Relaxed surfaces of BaCu13 (Fm-3c)

Miller indices refer to the conventional cell with roughly a = 11.6 Å. A slab's termination, or an adsorbate's site, needn't be the most stable one. Unless it was free, the lattice is the bulk crystal's, which may come from another functional.

A (100) slab (4 Ba and 52 Cu atoms), relaxed in r2SCAN:
56
Lattice="8.2056 0 0 0 8.2056 0 0 0 27.4045" pbc="T T F"
Ba 4.103 0 7.894
Cu 0.907 0.906 8.825
Cu 5.009 3.196 8.825
Cu 3.197 5.01 8.825
Cu 7.299 7.3 8.825
Cu 6.736 1.466 9.495
Cu 2.637 2.633 9.495
Cu 5.569 5.572 9.495
Cu 1.47 6.74 9.495
Cu 0 0 10.843
Cu 2.418 0.529 10.781
Cu 4.632 1.685 10.781
Cu 0.527 2.432 10.769
Cu 6.534 3.576 10.769
Cu 4.103 4.103 10.843
Cu 1.671 4.63 10.769
Cu 7.679 5.774 10.769
Cu 3.574 6.521 10.781
Cu 5.787 7.676 10.781
Cu 6.736 1.48 12.13
Cu 2.623 2.634 12.13
Cu 5.583 5.572 12.13
Cu 1.469 6.726 12.13
Cu 0.937 0.949 12.877
Cu 5.052 3.166 12.877
Cu 3.154 5.039 12.877
Cu 7.269 7.257 12.877
Ba 4.103 0 13.695
Ba 0 4.103 13.709
Cu 7.257 0.937 14.528
Cu 3.166 3.154 14.528
Cu 5.039 5.052 14.528
Cu 0.949 7.269 14.528
Cu 1.48 1.469 15.275
Cu 5.572 2.623 15.275
Cu 2.634 5.583 15.275
Cu 6.726 6.736 15.275
Cu 0 0 16.561
Cu 5.774 0.527 16.636
Cu 3.576 1.671 16.636
Cu 7.676 2.418 16.623
Cu 1.685 3.574 16.623
Cu 4.103 4.103 16.561
Cu 6.521 4.632 16.623
Cu 0.529 5.787 16.623
Cu 4.63 6.534 16.636
Cu 2.432 7.679 16.636
Cu 1.466 1.47 17.91
Cu 5.572 2.637 17.91
Cu 2.633 5.569 17.91
Cu 6.74 6.736 17.91
Cu 7.3 0.907 18.58
Cu 3.196 3.197 18.58
Cu 5.01 5.009 18.58
Cu 0.906 7.299 18.58
Ba 0 4.103 19.51

A (211) slab (10 Ba and 130 Cu atoms), relaxed in r2SCAN:
140
Lattice="8.2056 0 0 0 20.0996 0 0 0 27.6986" pbc="T T F"
Cu 3.232 1.493 8.079
Cu 0.949 18.812 8.114
Cu 3.67 15.394 8.442
Cu 4.542 5.335 8.459
Ba 8.15 1.787 8.892
Cu 2.672 3.804 8.866
Cu 2.367 6.239 8.916
Ba 8.168 11.762 8.917
Cu 5.832 16.348 8.905
Cu 6.778 18.712 8.942
Cu 1.501 8.593 8.991
Cu 5.504 13.921 9.034
Cu 0.035 16.769 9.039
Cu 4.974 2.986 9.07
Cu 8.178 6.67 9.083
Cu 3.192 13.073 9.126
Cu 5.054 0.457 9.306
Cu 3.161 10.497 9.308
Cu 1.534 14.851 9.416
Cu 2.409 17.236 9.398
Cu 6.653 4.749 9.479
Cu 5.823 7.123 9.464
Cu 2.679 19.698 9.54
Cu 5.522 9.552 9.64
Cu 4.645 18.176 10.045
Cu 3.592 8.068 10.053
Cu 7.358 14.854 10.232
Cu 0.885 4.746 10.261
Cu 5.019 11.924 10.275
Cu 3.147 1.958 10.394
Cu 7.662 8.664 10.416
Cu 0.543 18.759 10.5
Cu 1.447 7.134 11.059
Cu 6.76 17.21 11.055
Cu 1.65 9.635 11.157
Cu 2.604 11.994 11.228
Cu 6.532 19.702 11.171
Cu 5.592 1.978 11.258
Cu 0.948 16.358 11.343
Cu 7.273 6.28 11.372
Cu 4.113 0.007 11.527
Ba 4.093 5.038 11.531
Cu 4.083 10.031 11.514
Ba 4.098 15.105 11.506
Cu 7.288 3.78 11.649
Cu 0.928 13.828 11.576
Cu 5.585 8.083 11.728
Cu 6.525 10.491 11.729
Cu 2.646 18.159 11.7
Cu 1.688 0.449 11.78
Cu 6.726 12.983 11.818
Cu 1.456 2.922 11.921
Cu 0.509 11.447 12.408
Cu 7.684 1.397 12.452
Cu 3.148 8.08 12.631
Cu 5.053 18.143 12.629
Cu 0.917 5.317 12.72
Cu 7.29 15.375 12.678
Cu 4.634 12.02 12.848
Cu 3.573 1.979 12.892
Cu 5.594 0.435 13.433
Cu 2.609 10.486 13.4
Cu 2.4 12.961 13.515
Cu 5.802 2.911 13.577
Cu 1.472 15.364 13.605
Cu 6.731 5.311 13.66
Cu 5.045 9.612 13.716
Cu 3.164 19.665 13.748
Ba 8.201 8.375 13.849
Cu 8.2 13.4 13.809
Ba 0.015 18.425 13.849
Cu 8.2 3.35 13.89
Cu 5.045 7.138 13.982
Cu 6.731 11.438 14.039
Cu 3.164 17.184 13.95
Cu 1.472 1.386 14.094
Cu 5.802 13.838 14.121
Cu 2.4 3.789 14.183
Cu 2.609 6.264 14.299
Cu 5.594 16.315 14.266
Cu 3.573 14.771 14.807
Cu 4.634 4.73 14.85
Cu 7.29 1.375 15.02
Cu 0.917 11.433 14.978
Cu 3.148 8.67 15.067
Cu 5.053 18.706 15.07
Cu 7.684 15.353 15.246
Cu 0.509 5.302 15.29
Cu 1.456 13.828 15.777
Cu 6.726 3.767 15.881
Cu 1.688 16.301 15.918
Cu 6.525 6.258 15.97
Cu 5.585 8.667 15.971
Cu 7.288 12.97 16.05
Cu 2.646 18.69 15.999
Cu 0.928 2.922 16.122
Ba 4.098 1.644 16.193
Cu 4.083 6.719 16.184
Ba 4.093 11.711 16.168
Cu 4.113 16.742 16.171
Cu 7.273 10.47 16.327
Cu 0.948 0.391 16.356
Cu 5.592 14.772 16.441
Cu 2.604 4.756 16.47
Cu 1.65 7.114 16.541
Cu 6.532 17.147 16.528
Cu 1.447 9.616 16.64
Cu 6.76 19.64 16.644
Cu 0.543 18.091 17.199
Cu 7.662 8.085 17.283
Cu 3.147 14.791 17.305
Cu 5.019 4.825 17.424
Cu 0.885 12.004 17.438
Cu 7.358 1.895 17.467
Cu 3.592 8.682 17.645
Cu 4.645 18.673 17.653
Cu 5.522 7.198 18.059
Cu 5.823 9.627 18.235
Cu 6.653 12 18.22
Cu 2.679 17.152 18.158
Cu 1.534 1.899 18.283
Cu 2.409 19.614 18.301
Cu 3.161 6.252 18.391
Cu 5.054 16.293 18.392
Cu 3.192 3.676 18.573
Cu 8.178 10.08 18.615
Cu 4.974 13.764 18.629
Cu 5.504 2.828 18.664
Cu 1.501 8.157 18.708
Cu 0.035 20.08 18.659
Cu 5.832 0.402 18.794
Ba 8.168 4.988 18.782
Cu 2.367 10.511 18.783
Cu 2.672 12.946 18.833
Ba 8.15 14.963 18.807
Cu 6.778 18.137 18.757
Cu 4.542 11.415 19.24
Cu 3.67 1.356 19.257
Cu 3.232 15.257 19.62
Cu 0.949 18.038 19.585

A (210) slab (8 Ba and 104 Cu atoms), relaxed in r2SCAN with the first 44 atoms held:
112
Lattice="11.6045 0 0 -5.8023 12.9743 0 0 0 25.9563" pbc="T T F"
Cu 0 2.736 11.006
Cu 5.802 9.112 11.229
Cu -2.08 6.376 11.344
Cu 2.08 6.376 11.344
Cu -4.476 11.31 11.485
Cu 4.476 11.31 11.485
Cu 4.476 7.05 11.681
Cu 7.128 7.05 11.681
Cu 3.722 4.597 11.936
Cu 7.882 4.597 11.936
Ba 2.901 1.297 12.048
Ba 8.703 1.297 12.048
Cu 5.802 3.074 12.018
Cu 0 12.495 12.078
Cu -2.08 10.972 12.16
Cu 2.08 10.972 12.16
Cu -1.326 8.519 12.415
Cu 1.326 8.519 12.415
Cu -1.326 4.26 12.611
Cu 1.326 4.26 12.611
Cu -3.722 9.194 12.752
Cu 3.722 9.194 12.752
Cu 0 6.457 12.867
Cu 5.802 12.833 13.09
Cu 5.802 5.445 13.204
Cu 0 10.379 13.345
Cu 5.802 10.379 13.345
Cu 0 2.339 13.487
Cu 5.802 7.926 13.601
Cu 5.802 1.327 13.824
Cu -3.722 11.565 13.938
Cu 3.722 11.565 13.938
Cu 4.476 3.525 14.08
Cu 7.128 3.525 14.08
Cu -1.326 12.24 14.276
Cu 1.326 12.24 14.276
Cu -2.08 9.786 14.531
Cu 2.08 9.786 14.531
Ba -2.901 6.487 14.643
Ba 2.901 6.487 14.643
Cu 0 8.263 14.613
Cu 0 4.711 14.673
Cu 2.08 3.188 14.754
Cu 9.525 3.188 14.754
Cu 5.802 2.413 8.057
Cu 0 0.017 8.231
Cu 0 12.961 8.197
Cu 0 8.139 8.261
Cu 5.802 4.942 8.411
Cu 0 10.533 8.53
Cu 3.726 1.206 8.837
Cu 7.879 1.206 8.837
Cu 0 3.9 8.763
Cu -1.274 6.118 8.955
Cu 1.274 6.118 8.955
Cu 1.347 1.857 9.115
Cu 10.257 1.857 9.115
Ba -2.964 9.132 9.245
Ba 2.964 9.132 9.245
Cu -3.722 12.462 9.424
Cu 3.722 12.462 9.424
Cu 5.802 10.965 9.509
Cu 3.723 5.776 9.588
Cu 7.882 5.776 9.588
Cu 5.802 7.24 9.557
Cu 4.444 3.357 9.801
Cu 7.161 3.357 9.801
Cu -1.345 12.056 10.001
Cu 1.345 12.056 10.001
Cu 2.084 4.02 10.11
Cu 9.52 4.02 10.11
Cu 5.802 1.276 10.287
Cu 0 0.293 10.624
Cu 0 7.626 10.554
Cu 0 5.175 10.795
Cu 5.802 5.173 10.779
Cu 0 10.132 10.91
Cu 1.341 0.713 15.011
Cu 10.264 0.713 15.011
Cu 4.465 9.475 15.171
Cu 7.14 9.475 15.171
Cu 3.725 1.393 15.338
Cu 7.879 1.393 15.338
Cu 5.802 11.626 15.493
Cu 5.802 5.079 15.66
Cu 0 10.597 15.783
Cu 5.802 2.629 15.882
Cu 0 2.582 15.963
Cu 5.802 7.554 16.114
Cu 5.802 0.154 16.182
Cu 0 6.513 16.466
Cu 3.691 3.833 16.602
Cu 7.914 3.833 16.602
Cu -1.294 8.614 16.652
Cu 1.294 8.614 16.652
Cu -1.295 4.44 16.818
Cu 1.295 4.44 16.818
Cu 2.095 1.999 17.042
Cu 9.509 1.999 17.042
Cu 0 0.49 17.097
Cu -3.694 8.339 17.166
Cu 3.694 8.339 17.166
Cu 5.802 9.761 17.156
Ba -2.857 11.638 17.385
Ba 2.857 11.638 17.385
Cu 4.528 6.008 17.539
Cu 7.077 6.008 17.539
Cu -2.17 6.529 17.639
Cu 2.17 6.529 17.639
Cu 4.522 1.743 17.684
Cu 7.083 1.743 17.684
Cu 5.802 3.925 17.91

A (311) slab (6 Ba and 78 Cu atoms), relaxed in r2SCAN with the first 32 atoms held:
84
Lattice="8.2056 0 0 -4.1028 13.6075 0 0 0 26.1445" pbc="T T F"
Cu 2.632 11.712 11.096
Cu 3.57 1.533 11.247
Ba 4.103 8.659 11.399
Cu -0.533 2.178 11.551
Cu 2.632 5.607 11.701
Cu 0.938 7.461 11.742
Cu 1.695 3.229 12.046
Cu -3.165 11.873 12.006
Cu -1.471 6.657 12.197
Cu 4.103 3.711 12.274
Cu 1.471 0.765 12.351
Cu 6.511 4.193 12.501
Cu -0.938 9.157 12.541
Cu 5.574 1.815 12.846
Cu 3.165 13.569 12.805
Cu 0.533 5.244 12.996
Ba 0 12.37 13.148
Cu 4.636 5.889 13.301
Cu 1.471 9.318 13.451
Cu 3.165 11.172 13.491
Cu 3.165 1.976 13.755
Cu 2.408 6.94 13.796
Cu -2.632 10.368 13.946
Cu 0 7.422 14.023
Cu 2.632 4.476 14.1
Cu 5.797 7.905 14.25
Cu -3.165 12.868 14.291
Cu 5.04 3.672 14.555
Cu -1.471 5.527 14.595
Cu 3.57 8.955 14.746
Ba 0 2.474 14.898
Cu -0.533 9.601 15.05
Ba 4.103 1.247 7.879
Cu 3.657 8.448 8.343
Cu -1.509 11.75 8.332
Cu 0.923 0.009 8.361
Cu 4.967 4.582 8.643
Cu -2.372 9.409 8.638
Cu 0.015 9.866 8.733
Cu 2.668 12.831 8.798
Cu 5.526 7.001 9.004
Cu 2.369 10.391 9.02
Cu 7.293 1.658 9.103
Ba 0.048 4.974 9.44
Cu 3.225 6.223 9.351
Cu 1.542 8.042 9.432
Cu 4.597 11.391 9.466
Cu 0.538 12.055 9.727
Cu 1.473 1.882 9.966
Cu 3.16 3.762 10.019
Cu -0.891 8.166 10.227
Cu -1.658 13.142 10.301
Cu 5.584 2.951 10.398
Cu -1.459 10.66 10.608
Cu -4.089 13.594 10.573
Cu 5.765 0.477 10.728
Cu 5.068 5.442 10.842
Cu 0.929 9.871 11.044
Cu 5.021 1.262 15.245
Cu 2.608 13.031 15.184
Cu 0.972 5.7 15.463
Cu 1.647 10.659 15.572
Cu 2.642 0.463 15.691
Cu 4.111 11.147 15.73
Cu 1.465 8.195 15.891
Cu -1.65 11.582 16.007
Cu 3.207 2.977 16.068
Cu -0.938 7.376 16.261
Cu -2.635 9.254 16.314
Cu 0.53 12.684 16.543
Cu -3.609 13.337 16.831
Cu 5.648 3.096 16.858
Cu -0.874 4.911 16.931
Ba 4.159 6.154 16.878
Cu 3.176 9.467 17.172
Cu 6.476 0.754 17.255
Cu 1.426 4.139 17.302
Cu 2.666 11.92 17.484
Cu 4.12 1.276 17.552
Cu 1.727 1.723 17.649
Cu 0.874 6.553 17.649
Cu -3.188 11.117 17.925
Cu -0.449 2.695 17.955
Cu -1.503 13.005 17.954

A (211) slab (10 Ba and 130 Cu atoms), relaxed in r2SCAN with the first 46 atoms held:
140
Lattice="8.2056 0 0 0 20.0996 0 0 0 27.4652" pbc="T T F"
Cu 3.165 3.785 11.61
Cu 5.04 13.835 11.61
Cu 1.471 8.083 11.714
Cu 6.735 18.133 11.714
Cu 5.797 0.435 11.788
Cu 2.408 10.485 11.788
Cu 5.574 2.915 11.918
Cu 2.632 12.964 11.918
Cu 3.57 1.384 12.459
Cu 4.636 11.433 12.459
Cu 7.268 8.083 12.638
Cu 0.938 18.133 12.638
Cu 5.04 5.316 12.692
Cu 3.165 15.366 12.692
Cu 7.672 1.966 12.871
Cu 0.533 12.016 12.871
Cu 1.471 0.435 13.412
Cu 6.735 10.485 13.412
Cu 1.695 2.915 13.541
Cu 6.511 12.964 13.541
Cu 2.632 5.316 13.616
Cu 5.574 15.366 13.616
Cu 0.938 9.614 13.72
Cu 7.268 19.664 13.72
Cu 4.103 3.35 13.849
Ba 4.103 8.375 13.849
Cu 4.103 13.4 13.849
Ba 4.103 18.425 13.849
Cu 0.938 7.135 13.979
Cu 7.268 17.185 13.979
Cu 5.574 1.384 14.083
Cu 2.632 11.433 14.083
Cu 6.511 3.785 14.157
Cu 1.695 13.835 14.157
Cu 6.735 6.265 14.286
Cu 1.471 16.314 14.286
Cu 0.533 4.734 14.828
Cu 7.672 14.783 14.828
Cu 3.165 1.384 15.006
Cu 5.04 11.433 15.006
Cu 7.268 8.666 15.061
Cu 0.938 18.716 15.061
Cu 4.636 5.316 15.24
Cu 3.57 15.366 15.24
Cu 2.632 3.785 15.781
Cu 5.574 13.835 15.781
Cu 7.337 1.495 8.069
Cu 3.164 8.721 8.118
Cu 0.869 11.545 8.069
Cu 5.042 18.771 8.118
Cu 0.438 5.344 8.434
Cu 7.767 15.394 8.434
Cu 6.776 3.812 8.85
Cu 1.43 13.862 8.85
Ba 4.048 1.776 8.893
Cu 6.477 6.259 8.914
Cu 5.534 8.632 8.944
Ba 4.158 11.826 8.893
Cu 1.729 16.308 8.914
Cu 2.672 18.682 8.944
Cu 0.873 2.991 9.058
Cu 4.072 6.674 9.054
Cu 7.333 13.041 9.058
Cu 4.133 16.724 9.054
Cu 0.951 0.445 9.293
Cu 7.255 10.494 9.293
Cu 1.705 7.166 9.415
Cu 6.5 17.216 9.415
Cu 2.546 4.77 9.451
Cu 1.433 9.638 9.527
Cu 5.659 14.82 9.451
Cu 6.773 19.687 9.527
Cu 7.669 8.106 10.04
Cu 0.536 18.156 10.04
Cu 4.986 4.754 10.245
Cu 3.22 14.804 10.245
Cu 7.248 1.95 10.376
Cu 0.958 11.999 10.376
Cu 3.562 8.692 10.5
Cu 4.644 18.742 10.5
Cu 5.557 7.144 11.054
Cu 2.649 17.194 11.054
Cu 1.487 1.961 11.239
Cu 5.782 9.636 11.164
Cu 6.718 12.011 11.239
Cu 2.423 19.686 11.164
Cu 3.174 6.29 11.353
Cu 5.031 16.34 11.353
Ba 8.199 5.046 11.503
Cu 8.203 10.037 11.504
Ba 0.007 15.096 11.503
Cu 0.003 20.087 11.504
Cu 2.439 6.259 15.947
Cu 5.767 16.308 15.947
Cu 1.495 8.668 15.968
Cu 6.711 18.718 15.968
Cu 5.019 2.935 16.092
Cu 3.187 12.985 16.092
Ba 8.193 1.663 16.176
Cu 8.2 6.712 16.18
Ba 0.012 11.713 16.176
Cu 0.006 16.762 16.18
Cu 5.02 0.417 16.351
Cu 6.713 4.751 16.449
Cu 3.186 10.467 16.351
Cu 1.493 14.801 16.449
Cu 5.768 7.108 16.527
Cu 2.438 17.158 16.527
Cu 5.568 9.606 16.64
Cu 2.638 19.656 16.64
Cu 3.577 8.077 17.272
Cu 4.629 18.126 17.272
Cu 3.226 1.935 17.447
Cu 0.936 4.81 17.396
Cu 4.979 11.985 17.447
Cu 7.27 14.86 17.396
Cu 7.712 8.669 17.642
Cu 0.494 18.719 17.642
Cu 1.437 7.185 18.044
Cu 6.769 17.234 18.044
Cu 1.735 9.611 18.245
Cu 6.471 19.661 18.245
Cu 5.613 1.928 18.265
Cu 2.593 11.977 18.265
Cu 7.283 6.237 18.38
Cu 0.923 16.286 18.38
Cu 7.289 3.688 18.561
Cu 4.098 10.046 18.633
Cu 0.916 13.738 18.561
Cu 4.108 20.096 18.633
Cu 1.381 2.839 18.687
Cu 5.622 8.131 18.702
Cu 6.824 12.889 18.687
Cu 2.584 18.181 18.702
Cu 1.717 0.428 18.793
Ba 4.076 4.993 18.759
Cu 6.489 10.478 18.793
Ba 4.13 15.042 18.759
Cu 7.747 1.361 19.24
Cu 0.459 11.411 19.24

A (511) slab (10 Ba and 130 Cu atoms), relaxed in r2SCAN with the first 59 atoms held:
140
Lattice="8.2056 0 0 -4.1028 21.3189 0 0 0 28.1297" pbc="T T F"
Cu 1.471 1.054 11.833
Cu 5.574 10.789 11.83
Ba 4.103 16.581 11.832
Cu 4.636 6.265 11.929
Cu -3.165 19.851 11.903
Cu 5.574 2.172 12.149
Cu 2.408 7.383 12.245
Cu 7.268 0.336 12.413
Cu 0 7.896 12.39
Cu 0.938 15.456 12.367
Cu 5.797 8.409 12.535
Cu 2.632 13.62 12.631
Cu 2.632 5.002 12.949
Cu 3.57 9.526 12.851
Cu -1.471 14.737 12.947
Cu -0.938 17.26 12.877
Ba 0 20.529 12.948
Cu 3.165 2.48 13.019
Cu -0.533 10.213 13.045
Cu 6.735 6.12 13.265
Cu 1.695 11.331 13.361
Cu 5.04 4.284 13.53
Cu 4.103 11.844 13.507
Cu 3.165 19.404 13.483
Cu -1.695 12.357 13.652
Cu 1.471 17.568 13.748
Cu 0.533 13.474 13.968
Cu -3.165 21.208 13.994
Ba 0 3.158 14.065
Cu 0.938 6.428 14.136
Cu 1.471 8.95 14.066
Cu -2.632 18.685 14.064
Cu 4.636 14.161 14.162
Cu 5.574 10.068 14.382
Cu 2.408 15.279 14.478
Cu 5.04 2.033 14.6
Cu -0.938 8.232 14.646
Cu 0 15.792 14.623
Cu -2.408 16.305 14.768
Cu 6.735 0.197 14.864
Cu 3.165 3.837 15.11
Cu 3.57 17.422 15.084
Cu 2.632 1.314 15.18
Ba 4.103 7.106 15.181
Cu 2.632 12.898 15.183
Cu 3.165 10.376 15.253
Cu -0.533 18.109 15.279
Cu -1.471 14.016 15.499
Cu 1.695 19.227 15.595
Cu -0.938 5.981 15.717
Cu 4.103 19.74 15.74
Cu 5.04 12.18 15.763
Cu -1.695 20.253 15.885
Cu 5.574 4.145 15.981
Cu 4.636 0.051 16.201
Cu 0.938 7.785 16.227
Cu 1.471 5.262 16.297
Ba 0 11.054 16.298
Cu 1.471 16.846 16.299
Cu -3.194 20.978 8.028
Cu -1.502 19.116 8.315
Cu 7.293 1.412 8.521
Ba -0.006 4.742 8.459
Cu 2.666 20.265 8.594
Cu 3.656 15.871 8.853
Cu -2.372 16.872 8.992
Cu 0.018 17.331 9.015
Cu 3.198 3.618 9.112
Cu 2.37 17.894 9.22
Cu 1.468 1.77 9.292
Cu -3.612 18.969 9.468
Cu 5.57 2.883 9.618
Cu 5.01 5.359 9.608
Ba 4.087 8.7 9.551
Cu -2.68 14.552 9.738
Cu 0.529 19.667 9.652
Cu 4.977 12.104 9.798
Cu 1.543 15.646 9.997
Cu -1.654 20.84 9.999
Cu 0.909 7.563 10.212
Cu 3.223 13.84 10.213
Cu -4.091 21.309 10.206
Cu 5.754 0.498 10.272
Cu 2.63 5.723 10.391
Ba 0.045 12.629 10.508
Cu 3.572 1.633 10.587
Cu 6.727 6.842 10.709
Cu -0.922 9.322 10.698
Cu -1.459 18.437 10.723
Cu 7.677 2.338 10.8
Cu -0.895 15.896 10.759
Cu 1.686 3.439 11.1
Cu 2.608 19.544 11.053
Cu 4.099 3.936 11.311
Cu 3.158 11.524 11.275
Cu 0.917 17.72 11.289
Cu 6.523 4.461 11.397
Cu 1.471 9.665 11.528
Cu 0.529 5.568 11.71
Cu 5.066 13.325 11.814
Cu 0.965 14.312 16.316
Cu 0.528 0.746 16.431
Cu -2.632 17.975 16.605
Cu 6.538 1.86 16.74
Cu 4.099 2.379 16.823
Cu 5.021 9.917 16.839
Cu -0.945 16.114 16.854
Cu 1.672 2.863 17.032
Cu -1.495 8.092 17.077
Cu -0.528 3.969 17.341
Cu 2.644 9.198 17.408
Cu 3.208 11.74 17.369
Cu 3.176 18.314 17.425
Cu 2.628 20.8 17.397
Cu 3.573 4.675 17.546
Ba 4.149 15.012 17.63
Cu 2.637 0.594 17.714
Cu 5.757 5.813 17.859
Cu 0.009 6.32 17.924
Cu -0.878 13.796 17.915
Cu -3.189 20.072 17.906
Cu 2.455 6.789 18.13
Cu 5.649 11.989 18.132
Cu 0.874 15.534 18.331
Cu 1.423 13.085 18.391
Cu 5.018 0.956 18.501
Cu 5.564 3.433 18.491
Cu 4.632 7.969 18.472
Ba -0.007 18.935 18.593
Cu 0.49 8.67 18.657
Cu 1.465 4.553 18.81
Cu -1.731 9.741 18.909
Cu 3.194 2.691 19.008
Cu 4.121 10.307 19.112
Cu 1.732 10.764 19.137
Cu -0.447 11.766 19.278
Cu 6.771 7.367 19.53
Cu -0.909 4.907 19.61
Cu 2.603 8.52 19.812
Cu 0.915 6.665 20.093

A (110) slab (6 Ba and 78 Cu atoms), relaxed in r2SCAN:
84
Lattice="8.2056 0 0 0 11.6045 0 0 0 28.1085" pbc="T T F"
Ba 4.104 8.686 7.894
Cu 0.046 5.828 7.997
Cu 2.356 5.812 8.589
Cu 5.911 11.59 8.583
Cu 7.265 2.122 9.036
Cu 0.925 3.716 8.968
Cu 0.935 7.905 8.963
Cu 7.279 9.502 9.005
Cu 1.395 1.32 9.404
Cu 6.768 4.498 9.381
Cu 6.756 7.126 9.386
Cu 1.407 10.3 9.402
Cu 3.546 0.001 9.608
Cu 4.656 5.799 9.624
Cu 7.686 0.011 10.264
Cu 0.528 5.794 10.359
Cu 5.527 1.326 10.532
Cu 2.679 4.454 10.542
Cu 5.538 10.279 10.536
Cu 2.67 7.13 10.559
Cu 3.163 2.077 11.003
Cu 5.043 3.708 11.01
Cu 5.037 7.883 11.045
Cu 3.159 9.533 11.029
Cu 1.694 0.009 11.456
Cu 6.498 5.796 11.471
Cu 4.086 0.002 12.024
Ba 0.001 2.891 12.014
Cu 4.118 5.791 12.029
Ba 0.002 8.712 12.04
Cu 6.504 0.004 12.521
Cu 1.706 5.79 12.538
Cu 5.037 2.08 12.923
Cu 3.17 3.703 12.925
Cu 3.172 7.891 12.93
Cu 5.035 9.524 12.925
Cu 2.624 1.328 13.471
Cu 5.581 4.455 13.47
Cu 5.58 7.13 13.478
Cu 2.622 10.284 13.474
Cu 0.53 0.002 13.684
Cu 7.673 5.795 13.695
Cu 4.632 0.002 14.424
Cu 3.571 5.795 14.413
Cu 6.727 1.328 14.638
Cu 1.478 4.455 14.638
Cu 1.477 7.13 14.63
Cu 6.725 10.284 14.634
Cu 0.934 2.08 15.186
Cu 7.272 3.703 15.183
Cu 7.275 7.891 15.178
Cu 0.932 9.524 15.183
Cu 2.402 0.004 15.587
Cu 5.809 5.79 15.57
Cu 8.189 0.002 16.084
Ba 4.104 2.891 16.095
Cu 0.016 5.791 16.08
Ba 4.105 8.712 16.069
Cu 2.395 5.796 16.637
Cu 5.796 0.009 16.653
Cu 7.266 2.077 17.105
Cu 0.941 3.708 17.098
Cu 0.934 7.883 17.063
Cu 7.262 9.533 17.08
Cu 6.773 7.13 17.549
Cu 1.424 1.326 17.576
Cu 6.782 4.454 17.566
Cu 1.435 10.279 17.572
Cu 4.631 5.794 17.75
Cu 3.584 0.011 17.844
Cu 7.649 0.001 18.5
Cu 0.553 5.799 18.484
Cu 5.498 1.32 18.705
Cu 2.665 4.498 18.727
Cu 2.653 7.126 18.723
Cu 5.51 10.3 18.706
Cu 3.162 2.122 19.072
Cu 5.028 3.716 19.14
Cu 5.038 7.905 19.145
Cu 3.176 9.502 19.104
Cu 6.459 5.812 19.52
Cu 1.808 11.59 19.525
Cu 4.149 5.828 20.112
Ba 0.001 8.686 20.214
